Relaxed surfaces of Tl3CsZn2B4O10 (P-1)

Miller indices refer to the conventional cell with roughly a = 13.3 Å, b = 7.3 Å, c = 7.4 Å, alpha = 97.0°, beta = 114.0°, gamma = 77.0°. A slab's termination, or an adsorbate's site, needn't be the most stable one. Unless it was free, the lattice is the bulk crystal's, which may come from another functional.

A (010) slab (16 B, 4 Cs, 40 O, 12 Tl and 8 Zn atoms), relaxed in r2SCAN:
80
Lattice="7.4132 0 0 1.8576 11.755 0 0 0 29.4049" pbc="T T F"
Cs 3.009 4.889 8.277
Tl 7.676 10.776 8.65
Tl 6.648 5.083 8.705
Tl 3.904 10.76 8.698
O 2.46 2.192 9.055
O 7.102 8.366 9.307
B 3.639 1.701 9.5
O 4.762 2.564 9.525
B 8.267 7.757 9.646
O 2.019 8.551 9.704
O 3.812 0.388 9.882
O 8.377 6.41 9.886
O 0.19 0.155 10.199
O 4.898 6.093 10.218
Zn 1.008 1.968 10.275
O 6.925 3.211 10.286
B 5.731 2.58 10.533
Zn 5.674 7.898 10.514
O 4.167 9.101 10.537
B 2.969 8.476 10.738
B 4.583 5.455 11.39
B 9.175 11.371 11.424
O 3.373 4.856 11.603
Zn 1.853 6.046 11.613
Zn 4.607 0.227 11.684
O 7.971 10.751 11.666
O 5.463 2.019 11.754
O 2.643 7.84 11.906
O 1.778 1.82 12.101
O 6.558 7.521 12.249
O 5.552 5.355 12.403
O 2.721 11.386 12.441
B 1.971 0.51 12.476
B 6.69 6.183 12.499
O 3.163 0.048 12.931
O 7.866 5.6 12.878
Tl 3.627 3.05 13.332
Tl 8.266 8.99 13.35
Tl 7.208 3.088 13.413
Cs 4.526 9.134 13.87
Cs 2.143 5.958 15.535
Tl 5.017 0.249 15.991
Tl 1.185 0.287 16.073
Tl 5.816 6.102 16.055
O 1.648 3.289 16.474
O 6.216 9.492 16.527
B 2.841 2.827 16.929
B 7.392 8.909 16.906
O 3.948 3.706 16.964
O 8.531 9.737 17.002
O 7.525 7.571 17.156
O 3.033 1.517 17.303
O 4.026 7.252 17.499
O 6.761 1.318 17.651
Zn 7.617 3.11 17.721
O 6.111 4.34 17.739
Zn 4.816 9.046 17.792
O 3.296 10.236 17.802
B 4.907 3.72 17.981
B 2.086 9.636 18.015
B 3.7 6.616 18.667
B 6.493 0.757 18.872
O 2.502 5.991 18.868
Zn 8.408 7.194 18.891
O 5.299 0.126 19.119
Zn 3.804 1.369 19.13
O 4.621 3.182 19.206
O 1.772 8.999 19.187
O 1 2.949 19.522
O 5.705 8.682 19.519
O 4.65 6.541 19.701
B 5.815 7.335 19.759
O 7.463 0.773 19.88
B 1.172 1.636 19.904
O 6.98 6.726 20.097
O 2.351 1.145 20.349
Tl 2.765 4.332 20.706
Tl 7.435 10.009 20.7
Tl 6.406 4.316 20.755
Cs 3.66 10.203 21.128

A (210) slab (24 B, 6 Cs, 60 O, 18 Tl and 12 Zn atoms), relaxed in r2SCAN with the first 52 atoms held:
120
Lattice="7.4132 0 0 -3.8212 17.5429 0 0 0 32.293" pbc="T T F"
O 1.394 2.513 12.621
O -0.534 11.226 12.658
Cs 4.853 5.225 12.83
Tl 3.017 13.697 13.125
Tl 1.101 4.859 13.224
Tl -0.805 13.655 13.219
Tl 3.604 8.72 14.135
Tl 1.689 17.467 14.139
Tl -2.133 17.425 14.234
Cs -0.147 8.354 14.529
O 5.239 2.353 14.701
O 3.312 11.067 14.738
O 1.029 13.327 14.943
O -0.676 4.218 14.956
O 2.823 4.674 15.035
O -2.638 12.944 14.951
B 6.442 2.887 15.069
B 4.508 11.615 15.133
O 0.016 1.997 15.534
Zn 3.725 3.041 15.675
O -1.931 10.768 15.673
Zn 1.807 11.711 15.779
B 0.843 14.344 15.852
O 2.327 1.734 16.02
B 2.689 5.626 16.011
O -0.346 14.981 16.003
B 1.15 2.375 16.282
O 1.511 6.267 16.273
O 0.363 10.563 16.29
B -0.826 11.2 16.441
Zn -1.789 13.832 16.514
Zn 0.114 4.96 16.618
O 1.948 14.775 16.62
O 3.822 6.004 16.759
B 4.81 5.114 17.224
B 2.922 13.929 17.16
O 1.016 3.327 17.258
O 4.514 3.783 17.337
O -1.012 12.216 17.35
O 2.655 12.6 17.342
O 6.012 5.648 17.592
O 4.119 14.477 17.555
Cs 0.164 17.19 17.764
Tl 2.15 8.118 18.059
Tl -1.672 8.077 18.154
Tl -3.587 16.823 18.158
Tl 2.737 3.142 19.069
Tl 0.822 11.889 19.074
Tl 4.413 11.847 19.168
Cs 6.399 2.775 19.463
O 0.551 14.317 19.635
O 2.444 5.488 19.672
Tl 0.224 1.26 8.257
Tl 2.157 9.533 8.472
Tl 3.867 2.237 8.574
O -3.225 16.763 9.643
Cs 0.12 13.259 9.789
O 2.136 1.008 9.938
O 5.817 1.328 9.962
O 0.186 9.873 9.999
B -2.01 17.204 10.083
O -1.081 7.799 10.2
B 0.048 8.5 10.178
O 3.663 10.153 10.226
O 1.301 7.8 10.285
O -1.079 16.323 10.606
Zn 4.75 8.578 10.829
B 5.574 2.305 10.907
Zn 2.717 17.146 10.855
O 4.345 2.902 10.966
B 3.551 11.188 11.105
O 1.217 16.018 11.101
B 0.069 16.697 11.342
O 3.362 7.347 11.399
B 2.172 7.982 11.377
O 2.371 11.835 11.372
Zn 2.899 1.786 11.652
O 6.605 2.741 11.738
Zn 0.986 10.483 11.717
O 4.716 11.648 11.768
B 0.216 1.92 12.224
O 3.778 0.159 12.28
O 0.001 0.574 12.346
B -1.764 10.741 12.324
O 1.773 8.841 12.391
O 5.295 9.454 12.549
O 2.135 16.09 19.744
O 3.837 7.427 19.947
O -1.756 16.703 19.902
O 0.06 7.842 20.013
B 1.781 14.803 19.969
B 3.622 6.081 20.069
O 2.714 13.896 20.525
O 4.646 5.26 20.555
Zn 0.94 6.215 20.641
Zn -0.969 15.061 20.576
B 1.667 0.019 20.916
O 0.477 0.653 20.894
O -2.354 13.709 20.921
B -0.052 8.847 20.951
O -1.2 9.525 21.192
B 3.88 14.356 21.188
O -0.507 5.099 21.327
B 5.678 5.696 21.386
Zn 4.713 8.397 21.438
Zn 2.68 16.966 21.464
O 1.096 9.221 21.687
O 2.537 0.201 22.008
O 4.919 0.202 22.093
O 3.767 15.391 22.067
B -0.031 17.044 22.115
B 2.028 8.34 22.21
O 5.435 6.673 22.331
O -0.169 15.671 22.294
O 1.703 6.993 22.355
Cs -0.103 12.285 22.504
O 3.242 8.78 22.65
Tl -0.029 5.764 23.719
Tl -2.139 16.011 23.821
Tl 3.614 6.74 24.036

A (100) slab (8 B, 2 Cs, 20 O, 6 Tl and 4 Zn atoms), relaxed in r2SCAN with the first 19 atoms held:
40
Lattice="7.4132 0 0 0.8672 7.4478 0 0 0 26.5512" pbc="T T F"
O 4.391 5.618 11.112
B 1.698 0.43 11.341
Zn 7.404 6.976 11.354
B 4.687 6.69 11.909
O 0.521 0.736 11.961
Cs 6.276 3.455 12.037
Tl 2.614 3.991 11.985
O 2.832 0.217 12.151
O 5.889 6.846 12.539
O 2.321 5.348 13.991
Tl 1.16 0.939 14.526
O 4.491 4.505 14.494
Tl 4.751 0.845 14.569
B 3.518 5.497 14.65
O 6.786 3.943 14.82
Zn 0.816 5.141 15.198
B 5.597 4.32 15.355
O 3.785 6.613 15.395
O 7.452 6.906 15.643
O 5.189 6.277 8.24
Tl 0.267 0.897 8.256
Cs 3.831 2.351 8.485
O 7.508 5.74 8.506
B 6.369 6.535 8.812
O 2.274 4.858 8.905
B 1.086 5.285 9.402
Zn 3.67 6.114 9.356
O 5.765 0.202 9.612
O 1.848 0.351 9.972
O 0.808 5.303 10.752
O 5.408 4.478 16.708
O 1.567 4.667 16.978
B 7.293 7.058 17.014
Zn 4.645 6.346 17.201
O 5.255 0.017 17.545
Tl 7.202 2.911 17.526
B 1.924 5.813 17.693
O 1.011 6.845 17.818
Tl 3.507 3.363 18.077
O 3.148 5.854 18.29
